Relaxed structures from a DFT study of SiH2F2 adsorbed on Ni/Si-terminated NiSi(111)

They can include metastable forms and reference structures, such as a clean host or a free molecule. Learned potentials proposed many of the starting structures, and made any amorphous part.

A slab (F2H2Ni42Si49), relaxed in rev-vdW-DF2 with the first 51 atoms held:
95
Lattice="12.2077 0 0 -3.6401 9.4845 0 0 0 25" pbc="T T F"
Si 10.925 0.632 6
Si 5.643 3.794 6
Si 0.36 6.955 6
Ni 10.224 2.833 6.214
Ni 4.942 5.995 6.214
Ni -0.341 9.156 6.214
Si 5.426 0.475 6.349
Si 0.144 3.637 6.349
Si 7.069 6.798 6.349
Si 1.746 1.488 6.425
Si 8.671 4.65 6.425
Si 3.389 7.811 6.425
Ni 3.874 2.291 6.56
Ni -1.409 5.453 6.56
Ni 5.516 8.614 6.56
Si 8.455 1.331 6.774
Si 3.172 4.492 6.774
Si -2.11 7.654 6.774
Ni 6.365 2.25 7.511
Ni 1.083 5.412 7.511
Ni 8.008 8.573 7.511
Ni -0.119 1.743 7.78
Ni 6.806 4.905 7.78
Ni 1.523 8.066 7.78
Si 9.998 2.662 8.517
Si 4.716 5.824 8.517
Si -0.567 8.985 8.517
Ni 2.372 1.702 8.731
Ni 9.297 4.863 8.731
Ni 4.015 8.025 8.731
Si 6.102 0.357 8.942
Si 4.499 2.505 8.866
Si 0.82 3.518 8.942
Si -0.783 5.667 8.866
Si 7.745 6.68 8.942
Si 6.142 8.828 8.866
Ni 8.229 1.16 9.077
Ni 2.947 4.321 9.077
Ni -2.336 7.483 9.077
Si 0.603 0.2 9.291
Si 7.528 3.361 9.291
Si 2.246 6.522 9.291
Ni 10.721 1.119 10.028
Ni 5.438 4.28 10.028
Ni 0.156 7.441 10.028
Ni 4.236 0.612 10.296
Ni -1.046 3.773 10.296
Ni 5.879 6.934 10.296
Si 2.147 1.531 11.033
Si 9.072 4.692 11.033
Si 3.789 7.854 11.033
Ni 6.723 0.556 11.228
Ni 1.442 3.716 11.223
Ni 8.366 6.878 11.227
Si 8.86 1.343 11.414
Si 3.578 4.505 11.413
Si -1.704 7.666 11.415
Si 5.171 2.367 11.488
Si -0.112 5.526 11.491
Si 6.813 8.687 11.49
Ni 0.38 0.004 11.571
Ni 7.306 3.166 11.573
Ni 2.023 6.327 11.573
Si -0.318 2.225 11.793
Si 6.606 5.386 11.795
Si 1.325 8.547 11.793
Ni 9.765 3.138 12.543
Ni 4.48 6.3 12.545
Ni -0.805 9.462 12.549
Ni 3.284 2.618 12.857
Ni -1.999 5.778 12.858
Ni 4.928 8.939 12.858
Si 6.558 0.29 13.635
Si 1.272 3.46 13.629
Si 8.194 6.617 13.633
Ni 5.721 2.529 13.717
Ni 0.432 5.691 13.719
Ni 7.358 8.852 13.721
Si 0.924 0.039 13.93
Si 7.857 3.208 13.936
Si 2.568 6.359 13.938
Si 9.496 1.247 14.03
Ni -0.499 1.868 13.987
Si 4.21 4.405 14.032
Ni 6.422 5.029 13.988
Si -1.071 7.567 14.033
Ni 1.141 8.188 13.986
Si 4.207 0.909 14.217
Si -1.087 4.071 14.238
Si 5.838 7.232 14.237
F 2.087 3.425 16.859
F 2.177 0.844 16.955
H 0.026 2.077 17.333
Si 1.48 2.138 17.595
H 1.868 2.203 19.022

A slab (F2H2Ni42Si49), relaxed in rev-vdW-DF2 with the first 51 atoms held:
95
Lattice="12.2077 0 0 -3.6401 9.4845 0 0 0 25" pbc="T T F"
Si 10.925 0.632 6
Si 5.643 3.794 6
Si 0.36 6.955 6
Ni 10.224 2.833 6.214
Ni 4.942 5.995 6.214
Ni -0.341 9.156 6.214
Si 5.426 0.475 6.349
Si 0.144 3.637 6.349
Si 7.069 6.798 6.349
Si 1.746 1.488 6.425
Si 8.671 4.65 6.425
Si 3.389 7.811 6.425
Ni 3.874 2.291 6.56
Ni -1.409 5.453 6.56
Ni 5.516 8.614 6.56
Si 8.455 1.331 6.774
Si 3.172 4.492 6.774
Si -2.11 7.654 6.774
Ni 6.365 2.25 7.511
Ni 1.083 5.412 7.511
Ni 8.008 8.573 7.511
Ni -0.119 1.743 7.78
Ni 6.806 4.905 7.78
Ni 1.523 8.066 7.78
Si 9.998 2.662 8.517
Si 4.716 5.824 8.517
Si -0.567 8.985 8.517
Ni 2.372 1.702 8.731
Ni 9.297 4.863 8.731
Ni 4.015 8.025 8.731
Si 6.102 0.357 8.942
Si 4.499 2.505 8.866
Si 0.82 3.518 8.942
Si -0.783 5.667 8.866
Si 7.745 6.68 8.942
Si 6.142 8.828 8.866
Ni 8.229 1.16 9.077
Ni 2.947 4.321 9.077
Ni -2.336 7.483 9.077
Si 0.603 0.2 9.291
Si 7.528 3.361 9.291
Si 2.246 6.522 9.291
Ni 10.721 1.119 10.028
Ni 5.438 4.28 10.028
Ni 0.156 7.441 10.028
Ni 4.236 0.612 10.296
Ni -1.046 3.773 10.296
Ni 5.879 6.934 10.296
Si 2.147 1.531 11.033
Si 9.072 4.692 11.033
Si 3.789 7.854 11.033
Ni 6.722 0.556 11.23
Ni 1.442 3.716 11.221
Ni 8.367 6.878 11.227
Si 8.86 1.342 11.414
Si 3.578 4.505 11.414
Si -1.704 7.665 11.416
Si 5.171 2.369 11.485
Si -0.112 5.526 11.491
Si 6.814 8.687 11.489
Ni 0.38 0.004 11.571
Ni 7.307 3.166 11.573
Ni 2.023 6.326 11.573
Si -0.318 2.225 11.793
Si 6.607 5.386 11.795
Si 1.326 8.546 11.792
Ni 9.766 3.138 12.542
Ni 4.481 6.299 12.545
Ni -0.806 9.462 12.55
Ni 3.285 2.618 12.857
Ni -1.999 5.777 12.858
Ni 4.93 8.937 12.857
Si 6.563 0.283 13.639
Si 1.269 3.457 13.622
Si 8.196 6.617 13.634
Ni 5.725 2.526 13.715
Ni 0.433 5.69 13.72
Ni 7.357 8.85 13.72
Si 0.922 0.034 13.933
Si 7.86 3.206 13.936
Si 2.569 6.359 13.937
Si 9.498 1.246 14.031
Ni -0.499 1.865 13.986
Si 4.214 4.405 14.034
Ni 6.425 5.026 13.987
Si -1.071 7.565 14.036
Ni 1.141 8.186 13.984
Si 4.213 0.907 14.202
Si -1.087 4.07 14.239
Si 5.839 7.229 14.236
H 1.885 3.575 16.555
F 2.381 1.134 16.814
H 0.122 2.025 17.438
Si 1.554 2.389 17.383
F 2.076 2.655 18.87

A slab (F2H2Ni42Si49), relaxed in rev-vdW-DF2 with the first 51 atoms held:
95
Lattice="12.2077 0 0 -3.6401 9.4845 0 0 0 25" pbc="T T F"
Si 10.925 0.632 6
Si 5.643 3.794 6
Si 0.36 6.955 6
Ni 10.224 2.833 6.214
Ni 4.942 5.995 6.214
Ni -0.341 9.156 6.214
Si 5.426 0.475 6.349
Si 0.144 3.637 6.349
Si 7.069 6.798 6.349
Si 1.746 1.488 6.425
Si 8.671 4.65 6.425
Si 3.389 7.811 6.425
Ni 3.874 2.291 6.56
Ni -1.409 5.453 6.56
Ni 5.516 8.614 6.56
Si 8.455 1.331 6.774
Si 3.172 4.492 6.774
Si -2.11 7.654 6.774
Ni 6.365 2.25 7.511
Ni 1.083 5.412 7.511
Ni 8.008 8.573 7.511
Ni -0.119 1.743 7.78
Ni 6.806 4.905 7.78
Ni 1.523 8.066 7.78
Si 9.998 2.662 8.517
Si 4.716 5.824 8.517
Si -0.567 8.985 8.517
Ni 2.372 1.702 8.731
Ni 9.297 4.863 8.731
Ni 4.015 8.025 8.731
Si 6.102 0.357 8.942
Si 4.499 2.505 8.866
Si 0.82 3.518 8.942
Si -0.783 5.667 8.866
Si 7.745 6.68 8.942
Si 6.142 8.828 8.866
Ni 8.229 1.16 9.077
Ni 2.947 4.321 9.077
Ni -2.336 7.483 9.077
Si 0.603 0.2 9.291
Si 7.528 3.361 9.291
Si 2.246 6.522 9.291
Ni 10.721 1.119 10.028
Ni 5.438 4.28 10.028
Ni 0.156 7.441 10.028
Ni 4.236 0.612 10.296
Ni -1.046 3.773 10.296
Ni 5.879 6.934 10.296
Si 2.147 1.531 11.033
Si 9.072 4.692 11.033
Si 3.789 7.854 11.033
Ni 6.723 0.556 11.228
Ni 1.441 3.716 11.223
Ni 8.367 6.878 11.227
Si 8.861 1.344 11.414
Si 3.578 4.505 11.413
Si -1.703 7.666 11.417
Si 5.171 2.368 11.486
Si -0.112 5.527 11.489
Si 6.813 8.687 11.489
Ni 0.38 0.003 11.57
Ni 7.307 3.166 11.573
Ni 2.024 6.327 11.573
Si -0.318 2.225 11.794
Si 6.607 5.387 11.795
Si 1.325 8.547 11.793
Ni 9.765 3.139 12.543
Ni 4.481 6.3 12.544
Ni -0.806 9.463 12.555
Ni 3.285 2.617 12.856
Ni -1.998 5.777 12.859
Ni 4.93 8.938 12.857
Si 6.561 0.288 13.637
Si 1.272 3.46 13.627
Si 8.196 6.618 13.634
Ni 5.724 2.53 13.715
Ni 0.435 5.689 13.716
Ni 7.357 8.852 13.719
Si 0.921 0.042 13.925
Si 7.858 3.209 13.936
Si 2.57 6.356 13.938
Si 9.496 1.247 14.032
Ni -0.501 1.869 13.988
Si 4.212 4.404 14.033
Ni 6.424 5.028 13.987
Si -1.068 7.563 14.034
Ni 1.143 8.186 13.985
Si 4.214 0.909 14.212
Si -1.085 4.072 14.239
Si 5.839 7.231 14.236
H 2.417 0.973 16.343
F 2.088 3.41 16.798
Si 1.74 1.919 17.274
H 0.27 1.776 17.371
F 2.379 1.724 18.725

A slab (F2H2Ni42Si49), relaxed in rev-vdW-DF2 with the first 51 atoms held:
95
Lattice="12.2077 0 0 -3.6401 9.4845 0 0 0 25" pbc="T T F"
Si 10.925 0.632 6
Si 5.643 3.794 6
Si 0.36 6.955 6
Ni 10.224 2.833 6.214
Ni 4.942 5.995 6.214
Ni -0.341 9.156 6.214
Si 5.426 0.475 6.349
Si 0.144 3.637 6.349
Si 7.069 6.798 6.349
Si 1.746 1.488 6.425
Si 8.671 4.65 6.425
Si 3.389 7.811 6.425
Ni 3.874 2.291 6.56
Ni -1.409 5.453 6.56
Ni 5.516 8.614 6.56
Si 8.455 1.331 6.774
Si 3.172 4.492 6.774
Si -2.11 7.654 6.774
Ni 6.365 2.25 7.511
Ni 1.083 5.412 7.511
Ni 8.008 8.573 7.511
Ni -0.119 1.743 7.78
Ni 6.806 4.905 7.78
Ni 1.523 8.066 7.78
Si 9.998 2.662 8.517
Si 4.716 5.824 8.517
Si -0.567 8.985 8.517
Ni 2.372 1.702 8.731
Ni 9.297 4.863 8.731
Ni 4.015 8.025 8.731
Si 6.102 0.357 8.942
Si 4.499 2.505 8.866
Si 0.82 3.518 8.942
Si -0.783 5.667 8.866
Si 7.745 6.68 8.942
Si 6.142 8.828 8.866
Ni 8.229 1.16 9.077
Ni 2.947 4.321 9.077
Ni -2.336 7.483 9.077
Si 0.603 0.2 9.291
Si 7.528 3.361 9.291
Si 2.246 6.522 9.291
Ni 10.721 1.119 10.028
Ni 5.438 4.28 10.028
Ni 0.156 7.441 10.028
Ni 4.236 0.612 10.296
Ni -1.046 3.773 10.296
Ni 5.879 6.934 10.296
Si 2.147 1.531 11.033
Si 9.072 4.692 11.033
Si 3.789 7.854 11.033
Ni 6.723 0.556 11.228
Ni 1.442 3.716 11.223
Ni 8.367 6.878 11.227
Si 8.86 1.343 11.414
Si 3.577 4.505 11.413
Si -1.704 7.666 11.415
Si 5.171 2.367 11.488
Si -0.112 5.526 11.491
Si 6.813 8.687 11.49
Ni 0.38 0.004 11.571
Ni 7.306 3.166 11.573
Ni 2.023 6.327 11.573
Si -0.318 2.225 11.793
Si 6.606 5.386 11.795
Si 1.325 8.547 11.793
Ni 9.765 3.138 12.543
Ni 4.48 6.299 12.545
Ni -0.805 9.462 12.549
Ni 3.284 2.617 12.857
Ni -1.999 5.778 12.858
Ni 4.929 8.938 12.858
Si 6.558 0.289 13.635
Si 1.272 3.46 13.63
Si 8.194 6.617 13.633
Ni 5.722 2.529 13.717
Ni 0.433 5.691 13.719
Ni 7.358 8.852 13.721
Si 0.924 0.039 13.93
Si 7.857 3.208 13.936
Si 2.568 6.359 13.938
Si 9.496 1.247 14.03
Ni -0.499 1.868 13.987
Si 4.211 4.405 14.032
Ni 6.423 5.028 13.988
Si -1.071 7.567 14.033
Ni 1.141 8.188 13.985
Si 4.208 0.909 14.217
Si -1.086 4.071 14.237
Si 5.838 7.232 14.237
F 2.067 3.456 16.856
F 2.195 0.876 16.953
H 0.034 2.079 17.365
Si 1.491 2.161 17.603
H 1.901 2.233 19.024
